Relaxed structures from a DFT study of one Cr atom on free-standing monolayer 1H-MoS2 with two neighbouring S vacancies in the upper face

They can include metastable forms and reference structures, such as a clean host or a free molecule. Learned potentials proposed many of the starting structures, and made any amorphous part.

A slab (CrMo27S52, net moment 2 μB), relaxed in r2SCAN+rVV10:
80
Lattice="14.2758 8.2421 0 -14.2758 8.2421 0 0 0 17" pbc="T T F"
Cr 13.457 7.77 6.121
S -0.804 1.423 7.536
S 0.83 15.077 7.536
S 2.431 1.404 7.585
S 0.816 4.14 7.649
S 11.856 6.846 7.601
S -10.283 6.88 7.649
S -5.565 4.124 7.742
S -2.41 4.121 7.675
S 3.981 4.124 7.748
S -7.134 6.874 7.749
S -0.8 6.874 7.73
S 2.385 6.871 7.749
S 8.706 6.867 7.745
S -8.715 9.629 7.748
S 0.788 9.604 7.742
S 10.287 9.635 7.676
S -3.977 12.349 7.745
S -0.789 12.334 7.676
S 2.364 12.338 7.674
S 5.552 12.356 7.73
S 7.137 4.121 7.773
S -3.976 6.871 7.755
S 5.548 6.865 7.774
S -5.557 9.616 7.774
S -2.389 9.61 7.754
S 3.962 9.606 7.755
S 7.127 9.612 7.754
Mo 0.79 2.222 9.087
Mo -11.957 7.817 9.087
Mo 13.509 7.8 9.068
Mo -2.349 2.243 9.162
Mo -0.797 4.993 9.232
Mo 10.348 7.811 9.237
Mo -2.338 13.299 9.237
Mo 0.767 13.329 9.161
Mo 3.925 13.298 9.232
Mo 3.93 2.27 9.27
Mo -7.151 5.04 9.298
Mo -3.964 5.019 9.286
Mo 2.369 5.015 9.276
Mo 5.547 5.031 9.326
Mo 8.738 5.046 9.312
Mo -8.749 7.787 9.276
Mo -5.558 7.779 9.321
Mo -2.379 7.775 9.305
Mo 0.788 7.773 9.298
Mo 3.957 7.783 9.321
Mo 7.143 7.788 9.317
Mo -7.146 10.531 9.326
Mo -3.96 10.535 9.317
Mo -0.788 10.541 9.287
Mo 2.364 10.542 9.286
Mo 5.543 10.537 9.305
Mo 8.734 10.532 9.287
S 0.746 3.974 10.744
S -10.462 6.902 10.744
S 12.083 6.977 10.734
S 2.179 1.259 10.753
S -2.331 4.017 10.779
S -5.55 4.115 10.849
S -0.792 6.809 10.83
S 8.785 6.897 10.842
S 0.788 9.621 10.848
S 10.415 9.609 10.796
S -3.911 12.402 10.842
S 5.5 12.395 10.83
S -0.747 12.458 10.796
S 2.313 12.458 10.779
S 3.926 4.085 10.852
S 7.147 4.127 10.879
S -3.957 6.842 10.863
S 2.358 6.836 10.858
S -7.177 6.867 10.858
S 5.551 6.871 10.879
S -8.776 9.601 10.852
S -5.551 9.615 10.879
S -2.362 9.621 10.861
S 3.946 9.637 10.862
S 7.15 9.629 10.861

A slab (CrMo27S52, net moment 2 μB), relaxed in r2SCAN+rVV10:
80
Lattice="14.2758 8.2421 0 -14.2758 8.2421 0 0 0 17" pbc="T T F"
Cr -11.874 7.804 6.146
S -0.829 1.361 7.532
S 2.373 1.477 7.533
S 0.723 15.048 7.496
S 0.791 4.163 7.617
S -10.262 6.834 7.587
S 11.925 6.884 7.622
S -0.811 12.318 7.636
S 2.388 12.305 7.615
S -5.556 4.116 7.722
S -2.411 4.116 7.653
S 3.984 4.136 7.719
S 7.149 4.13 7.747
S -7.127 6.873 7.715
S -3.977 6.872 7.728
S -0.808 6.889 7.698
S 2.391 6.868 7.716
S 5.571 6.863 7.749
S 8.745 6.873 7.734
S -8.723 9.637 7.708
S -5.554 9.625 7.744
S -2.396 9.614 7.723
S 0.787 9.597 7.702
S 3.983 9.588 7.718
S 7.156 9.602 7.734
S 10.315 9.631 7.675
S 5.573 12.332 7.694
S -3.959 12.372 7.725
Mo -12.022 7.833 9.03
Mo 0.721 2.268 9.067
Mo 0.787 13.275 9.097
Mo -0.721 16.057 9.07
Mo -2.313 2.267 9.158
Mo 3.921 2.276 9.23
Mo -0.804 5.015 9.205
Mo 2.364 5.016 9.246
Mo -8.755 7.795 9.227
Mo 10.382 7.811 9.238
Mo 2.376 10.526 9.239
Mo -2.321 13.315 9.224
Mo 3.929 13.26 9.185
Mo -7.15 5.038 9.267
Mo -3.964 5.024 9.265
Mo 5.553 5.031 9.299
Mo -5.561 7.784 9.289
Mo -2.385 7.784 9.277
Mo 0.79 7.774 9.263
Mo 3.969 7.774 9.289
Mo 7.164 7.784 9.3
Mo -7.151 10.534 9.29
Mo -3.957 10.544 9.29
Mo -0.79 10.537 9.253
Mo 5.559 10.524 9.275
Mo 8.749 10.531 9.276
Mo -5.526 13.291 9.294
S 2.131 1.263 10.696
S 0.728 4.004 10.729
S -10.501 6.9 10.66
S 2.324 12.429 10.737
S -2.162 15.225 10.736
S -2.325 4.045 10.768
S -5.552 4.122 10.828
S 3.924 4.08 10.818
S -0.794 6.828 10.802
S 2.361 6.837 10.824
S -7.192 6.875 10.818
S -3.964 6.852 10.836
S 8.802 6.894 10.83
S -8.791 9.597 10.81
S -5.556 9.621 10.846
S -2.363 9.627 10.834
S 0.796 9.62 10.809
S 3.953 9.627 10.826
S 7.16 9.624 10.843
S 10.436 9.624 10.782
S -3.9 12.407 10.821
S -0.724 12.447 10.762
S 5.503 12.386 10.796
S 5.56 6.866 10.854
S -7.127 12.364 10.852

A slab (CrMo27S52, net moment 2 μB), relaxed in r2SCAN+rVV10:
80
Lattice="14.2758 8.2421 0 -14.2758 8.2421 0 0 0 17" pbc="T T F"
Cr -13.459 8.68 6.138
S -0.862 1.373 7.521
S 2.446 1.439 7.529
S 0.764 15.014 7.506
S 0.805 4.156 7.606
S -10.296 6.866 7.608
S -0.813 12.306 7.645
S 2.385 12.306 7.633
S -2.353 15.112 7.61
S -5.566 4.12 7.727
S -2.423 4.126 7.652
S 3.996 4.139 7.724
S -7.14 6.875 7.724
S -3.985 6.874 7.734
S -0.806 6.884 7.701
S 2.394 6.87 7.722
S 8.741 6.873 7.737
S -8.705 9.635 7.721
S -2.397 9.608 7.731
S 0.789 9.596 7.713
S 3.978 9.594 7.729
S 7.143 9.609 7.741
S 10.293 9.633 7.675
S 5.559 12.348 7.705
S -3.964 12.364 7.731
S 7.151 4.129 7.757
S 5.571 6.868 7.756
S -5.554 9.623 7.754
Mo 0.749 2.259 9.049
Mo -11.995 7.822 9.023
Mo 0.772 13.267 9.114
Mo -0.733 16.032 9.059
Mo -2.338 2.273 9.154
Mo 3.94 2.284 9.24
Mo -0.801 5.004 9.2
Mo 2.369 5.013 9.245
Mo -8.764 7.79 9.241
Mo 10.383 7.81 9.235
Mo -2.325 13.308 9.225
Mo 3.923 13.287 9.198
Mo -7.155 5.041 9.276
Mo -3.969 5.026 9.269
Mo 5.557 5.036 9.307
Mo -5.566 7.784 9.299
Mo -2.386 7.777 9.283
Mo 0.79 7.769 9.269
Mo 3.969 7.776 9.298
Mo 7.163 7.789 9.305
Mo -7.144 10.535 9.305
Mo -3.957 10.539 9.299
Mo -0.793 10.529 9.264
Mo 2.375 10.527 9.255
Mo 5.55 10.532 9.285
Mo 8.739 10.533 9.28
Mo -5.525 13.292 9.301
S 2.152 1.267 10.687
S 0.733 3.982 10.716
S -10.503 6.91 10.687
S 2.319 12.435 10.748
S -2.158 15.221 10.735
S -2.328 4.042 10.765
S -5.555 4.123 10.834
S 3.928 4.086 10.826
S -3.966 6.849 10.842
S -0.793 6.813 10.802
S 2.361 6.83 10.828
S -7.195 6.874 10.83
S 8.805 6.899 10.832
S -8.784 9.6 10.823
S -2.365 9.617 10.843
S 0.794 9.613 10.82
S 3.952 9.628 10.839
S 7.154 9.629 10.85
S 10.429 9.622 10.782
S -3.901 12.405 10.827
S -0.736 12.439 10.774
S 5.495 12.396 10.804
S 5.562 6.871 10.862
S -5.553 9.618 10.859
S -7.124 12.37 10.862

A slab (CrMo27S52, net moment 2 μB), relaxed in r2SCAN+rVV10:
80
Lattice="14.2758 8.2421 0 -14.2758 8.2421 0 0 0 17" pbc="T T F"
S -0.802 1.431 6.667
S 0.795 15.103 6.694
S 2.378 1.416 6.826
S -2.401 4.136 6.838
S 11.837 6.841 6.753
S -10.267 6.862 6.823
S 10.293 9.631 6.845
S -5.556 4.125 6.914
S 0.813 4.119 6.863
S -7.129 6.883 6.932
S -3.971 6.891 6.934
S -0.794 6.891 6.919
S 8.71 6.866 6.941
S -2.383 9.636 6.947
S 0.788 9.619 6.936
S 3.962 9.603 6.947
S 7.135 9.602 6.938
S 5.569 12.345 6.907
S -3.977 12.365 6.942
S -0.784 12.365 6.873
S 2.368 12.351 6.86
S 3.968 4.105 6.972
S 7.126 4.124 6.98
S 2.384 6.861 6.954
S 5.546 6.855 6.978
S -8.742 9.642 6.958
S -5.564 9.634 6.97
Mo 13.466 7.831 8.132
Mo 0.713 2.221 8.322
Mo -2.331 2.263 8.315
Mo -11.934 7.761 8.277
Mo -0.799 5.006 8.418
Mo 10.367 7.809 8.422
Mo -2.34 13.332 8.428
Mo 3.949 13.291 8.413
Mo 0.797 13.364 8.361
Mo 3.907 2.26 8.502
Mo -7.139 5.039 8.473
Mo -3.959 5.029 8.457
Mo 2.361 5.009 8.492
Mo 5.54 5.027 8.54
Mo 8.735 5.051 8.512
Mo -8.748 7.785 8.466
Mo -5.555 7.788 8.506
Mo -2.377 7.792 8.491
Mo 0.788 7.783 8.494
Mo 3.957 7.782 8.52
Mo 7.149 7.787 8.513
Mo -7.155 10.535 8.531
Mo 5.554 10.533 8.489
Mo 8.745 10.533 8.464
Mo -3.959 10.551 8.513
Mo -0.783 10.565 8.484
Mo 2.368 10.554 8.476
S -2.335 4.025 9.949
S -10.431 6.874 9.941
S 12.13 7.008 9.92
S 0.72 3.99 9.957
S -5.539 4.119 10.022
S -3.954 6.848 10.041
S -0.797 6.822 10.019
S -7.167 6.865 10.038
S 8.799 6.907 10.034
S -12.163 9.439 9.983
S 0.792 9.636 10.042
S 7.164 9.634 10.046
S 10.436 9.622 9.958
S -3.905 12.418 10.036
S 5.522 12.388 10.01
S -0.736 12.49 9.984
S 2.338 12.466 9.969
S 3.917 4.084 10.071
S 7.148 4.129 10.085
S 2.354 6.846 10.059
S 5.553 6.877 10.08
S -8.777 9.59 10.057
S -5.548 9.619 10.072
S -2.359 9.636 10.052
S 3.952 9.644 10.051
Cr 0.544 15.683 10.333

A slab (CrMo27S52), relaxed in r2SCAN+rVV10:
80
Lattice="14.2758 8.2421 0 -14.2758 8.2421 0 0 0 17" pbc="T T F"
S 0.97 14.948 6.701
S -2.514 15.012 6.903
S -2.421 4.18 7.036
S 0.8 4.236 6.965
S -10.273 6.87 7.041
S -11.846 9.59 6.996
S -0.813 12.248 6.957
S 2.446 12.251 6.965
S -4.015 6.889 7.136
S -0.815 6.897 7.087
S 2.426 6.884 7.103
S -2.425 9.591 7.102
S 0.81 9.574 7.068
S 4.018 9.571 7.119
S 10.277 9.632 7.093
S -4.02 12.309 7.102
S 5.587 12.331 7.11
S -5.569 4.121 7.151
S 4 4.087 7.152
S 5.591 6.838 7.183
S -7.162 6.877 7.158
S 8.735 6.873 7.171
S -8.749 9.637 7.178
S -5.602 9.61 7.175
S 7.156 9.592 7.168
S -7.139 12.349 7.195
S -0.822 1.21 7.31
Cr -0.666 15.451 8.096
Mo 0.878 2.384 8.446
Mo 0.837 13.227 8.395
Mo -12.002 7.701 8.462
Mo -2.347 13.225 8.547
Mo -2.436 2.375 8.598
Mo -0.807 5.04 8.598
Mo 2.386 5.046 8.633
Mo 0.804 7.773 8.64
Mo -0.783 10.5 8.605
Mo 2.394 10.502 8.62
Mo 3.938 13.261 8.588
Mo 3.888 2.25 8.693
Mo -7.159 5.037 8.699
Mo 5.553 5.015 8.745
Mo -3.974 5.058 8.676
Mo -8.782 7.784 8.69
Mo -5.584 7.784 8.723
Mo -2.398 7.786 8.669
Mo 3.985 7.772 8.701
Mo 7.168 7.774 8.739
Mo 10.375 7.823 8.651
Mo -3.977 10.518 8.695
Mo 5.559 10.519 8.697
Mo 8.736 10.532 8.711
Mo -5.521 13.273 8.718
Mo -7.165 10.524 8.754
Mo -0.655 0.694 9.647
S -2.049 15.15 10.036
S 0.771 4.075 10.118
S -10.501 6.844 10.126
S -0.701 12.412 10.07
S 2.312 12.415 10.099
S 1.842 1.077 10.237
S -5.552 4.136 10.249
S -2.343 4.122 10.206
S 3.897 4.085 10.244
S -0.788 6.848 10.185
S 2.367 6.851 10.22
S -2.349 9.622 10.217
S 0.798 9.611 10.182
S 3.949 9.623 10.236
S -3.877 12.378 10.214
S 5.492 12.378 10.216
S -7.201 6.864 10.264
S -3.966 6.87 10.252
S 5.56 6.861 10.287
S 8.83 6.884 10.255
S -8.819 9.592 10.272
S -5.553 9.612 10.284
S 7.152 9.623 10.277
S 10.406 9.622 10.25
S -7.118 12.366 10.299

A slab (CrMo27S52, net moment 2 μB), relaxed in r2SCAN+rVV10:
80
Lattice="14.2758 8.2421 0 -14.2758 8.2421 0 0 0 17" pbc="T T F"
S -0.831 1.364 6.666
S -11.831 9.57 6.715
S 0.767 15.088 6.681
S -2.412 4.137 6.794
S 0.788 4.167 6.754
S -10.306 6.862 6.795
S 11.904 6.878 6.771
S 10.266 9.601 6.805
S 2.35 12.34 6.812
S -0.79 12.357 6.829
S -5.569 4.114 6.874
S 3.969 4.098 6.887
S 5.546 6.849 6.912
S -7.144 6.871 6.887
S -3.986 6.876 6.889
S -0.812 6.891 6.858
S 2.379 6.861 6.881
S 8.718 6.857 6.892
S -8.725 9.618 6.895
S -5.56 9.623 6.918
S -2.393 9.627 6.895
S 0.779 9.611 6.879
S 3.955 9.598 6.889
S 7.124 9.596 6.89
S 5.551 12.342 6.864
S -7.142 12.355 6.918
S -3.963 12.371 6.899
Mo 0.799 2.225 8.162
Mo -11.991 7.75 8.249
Mo 13.526 7.817 8.216
Mo -2.38 2.249 8.282
Mo 0.787 13.342 8.313
Mo -7.155 5.031 8.432
Mo -3.971 5.018 8.415
Mo -0.816 5.01 8.354
Mo 2.356 5.001 8.405
Mo -8.76 7.777 8.419
Mo -2.388 7.784 8.439
Mo 0.781 7.773 8.429
Mo 10.357 7.801 8.391
Mo -10.362 10.487 8.417
Mo -0.791 10.549 8.433
Mo 2.359 10.538 8.423
Mo 5.539 10.524 8.44
Mo 8.729 10.52 8.422
Mo -2.329 13.328 8.4
Mo 3.926 13.283 8.37
Mo 5.536 5.016 8.466
Mo 8.734 5.041 8.461
Mo -5.566 7.779 8.459
Mo 3.951 7.772 8.455
Mo 7.141 7.776 8.457
Mo -7.154 10.525 8.472
Mo -3.961 10.545 8.464
S 2.119 1.227 9.888
S -2.338 4.019 9.913
S 0.715 3.956 9.859
S -10.462 6.873 9.892
S 12.096 6.999 9.908
S 10.407 9.609 9.938
S 2.324 12.445 9.923
S -0.735 12.462 9.939
S -5.554 4.11 9.979
S 3.908 4.071 9.985
S 7.136 4.12 10.023
S -3.964 6.841 9.994
S -0.801 6.817 9.958
S 2.349 6.824 9.985
S -7.181 6.859 9.994
S 5.543 6.859 10.015
S 8.779 6.89 9.988
S -8.786 9.589 9.995
S -5.554 9.613 10.02
S -2.367 9.624 10.004
S 0.785 9.616 9.986
S 3.941 9.625 9.996
S 7.145 9.619 9.997
S -3.911 12.41 9.992
S 5.503 12.38 9.966
Cr -0.559 1.522 10.334

A slab (CrMo27S52), relaxed in r2SCAN+rVV10:
80
Lattice="14.2758 8.2421 0 -14.2758 8.2421 0 0 0 17" pbc="T T F"
S 0.952 14.994 6.753
S -2.404 4.245 6.934
S -0.784 12.256 6.935
S -2.496 15.006 6.873
S 0.817 4.139 7.021
S -10.279 6.868 7.026
S -11.869 9.597 7.023
S 0.823 9.567 7.049
S 10.238 9.596 7.007
S -3.999 12.304 7.048
S 2.44 12.266 6.958
S -5.578 4.113 7.086
S 3.983 4.098 7.129
S 5.58 6.844 7.14
S -7.158 6.867 7.101
S -4.004 6.911 7.066
S -0.782 6.882 7.059
S 2.419 6.851 7.097
S 8.724 6.858 7.108
S -8.731 9.616 7.122
S -5.586 9.61 7.107
S -2.397 9.59 7.055
S 4.007 9.567 7.095
S 7.148 9.597 7.122
S 5.573 12.327 7.076
S -7.14 12.351 7.134
S -0.821 1.222 7.29
Cr -0.705 15.496 8.131
Mo 0.838 13.239 8.402
Mo -2.507 2.438 8.466
Mo -11.946 7.71 8.488
Mo -2.334 13.216 8.509
Mo 0.844 2.308 8.563
Mo -7.153 5.029 8.647
Mo -0.8 5.028 8.576
Mo 2.378 5.024 8.646
Mo -3.985 5.077 8.596
Mo -2.386 7.781 8.619
Mo 0.811 7.767 8.626
Mo 10.359 7.788 8.603
Mo -3.965 10.51 8.635
Mo -0.773 10.5 8.577
Mo 2.397 10.505 8.604
Mo 3.946 13.259 8.573
Mo 5.56 5.017 8.697
Mo -8.755 7.77 8.652
Mo -5.573 7.785 8.658
Mo 3.984 7.765 8.677
Mo 7.171 7.774 8.688
Mo -10.337 10.492 8.662
Mo -7.146 10.519 8.686
Mo 5.56 10.515 8.663
Mo 8.744 10.526 8.654
Mo -5.517 13.269 8.657
Mo -1.067 0.799 9.633
S -2.138 15.117 10.028
S -2.383 4.133 10.124
S -10.447 6.829 10.132
S -0.706 12.406 10.053
S 2.321 12.417 10.092
S -5.54 4.135 10.185
S 0.745 4.065 10.164
S 3.935 4.085 10.225
S -0.792 6.843 10.157
S 2.371 6.848 10.212
S -7.172 6.855 10.212
S -3.966 6.872 10.189
S 5.573 6.858 10.247
S 8.816 6.868 10.204
S -12.05 9.464 10.164
S -8.761 9.585 10.231
S -5.542 9.608 10.222
S -2.349 9.614 10.171
S 0.8 9.61 10.163
S 3.956 9.619 10.211
S 7.167 9.621 10.229
S 10.461 9.598 10.203
S -7.105 12.357 10.237
S -3.88 12.363 10.158
S 5.512 12.372 10.183

A slab (CrMo27S52, net moment 2 μB), relaxed in r2SCAN+rVV10:
80
Lattice="14.2758 8.2421 0 -14.2758 8.2421 0 0 0 17" pbc="T T F"
Cr 0.779 0.49 6.14
S -0.896 1.4 7.51
S -11.816 9.649 7.53
S 0.749 15.058 7.524
S 0.79 4.141 7.61
S -2.433 4.156 7.637
S -10.285 6.869 7.608
S 11.902 6.895 7.609
S 10.246 9.634 7.647
S -5.578 4.133 7.715
S 3.982 4.135 7.719
S -7.138 6.885 7.722
S -3.986 6.894 7.73
S -0.811 6.887 7.706
S 2.375 6.87 7.723
S 8.717 6.876 7.729
S -8.702 9.638 7.722
S -2.391 9.628 7.74
S 0.777 9.61 7.727
S 3.952 9.604 7.733
S 7.115 9.613 7.73
S -0.795 12.345 7.674
S 2.353 12.331 7.653
S -3.962 12.38 7.735
S 5.55 12.352 7.702
S 7.142 4.134 7.754
S 5.548 6.87 7.751
S -5.551 9.637 7.754
Mo 0.769 2.196 9.026
Mo -11.956 7.773 9.05
Mo -2.405 2.279 9.119
Mo 13.504 7.835 9.061
Mo 3.94 2.278 9.239
Mo -0.815 5.002 9.2
Mo 2.357 5.007 9.24
Mo -8.759 7.793 9.245
Mo 10.353 7.821 9.225
Mo -2.331 13.334 9.234
Mo 0.787 13.328 9.156
Mo 3.924 13.295 9.201
Mo -7.161 5.048 9.27
Mo -3.98 5.04 9.257
Mo 5.543 5.037 9.302
Mo 8.739 5.059 9.298
Mo -5.565 7.796 9.298
Mo -2.388 7.788 9.285
Mo 0.78 7.774 9.276
Mo 3.95 7.779 9.297
Mo 7.14 7.794 9.297
Mo -7.145 10.542 9.305
Mo -0.793 10.549 9.28
Mo 2.36 10.541 9.268
Mo 5.534 10.537 9.282
Mo 8.714 10.539 9.265
Mo -3.958 10.556 9.304
S 0.726 3.943 10.69
S -10.471 6.894 10.716
S 12.09 7.007 10.738
S -12.108 9.483 10.69
S -2.355 4.037 10.75
S -5.563 4.129 10.821
S 3.916 4.085 10.821
S -0.801 6.81 10.805
S 2.348 6.824 10.829
S -7.188 6.878 10.829
S -3.97 6.857 10.84
S 8.783 6.908 10.826
S -8.781 9.608 10.825
S -2.369 9.629 10.849
S 0.785 9.618 10.833
S 3.94 9.631 10.841
S 7.137 9.633 10.842
S 10.395 9.63 10.776
S -3.909 12.423 10.83
S 5.495 12.397 10.803
S -0.739 12.468 10.784
S 2.326 12.453 10.766
S 7.142 4.136 10.859
S 5.545 6.873 10.856
S -5.553 9.63 10.86
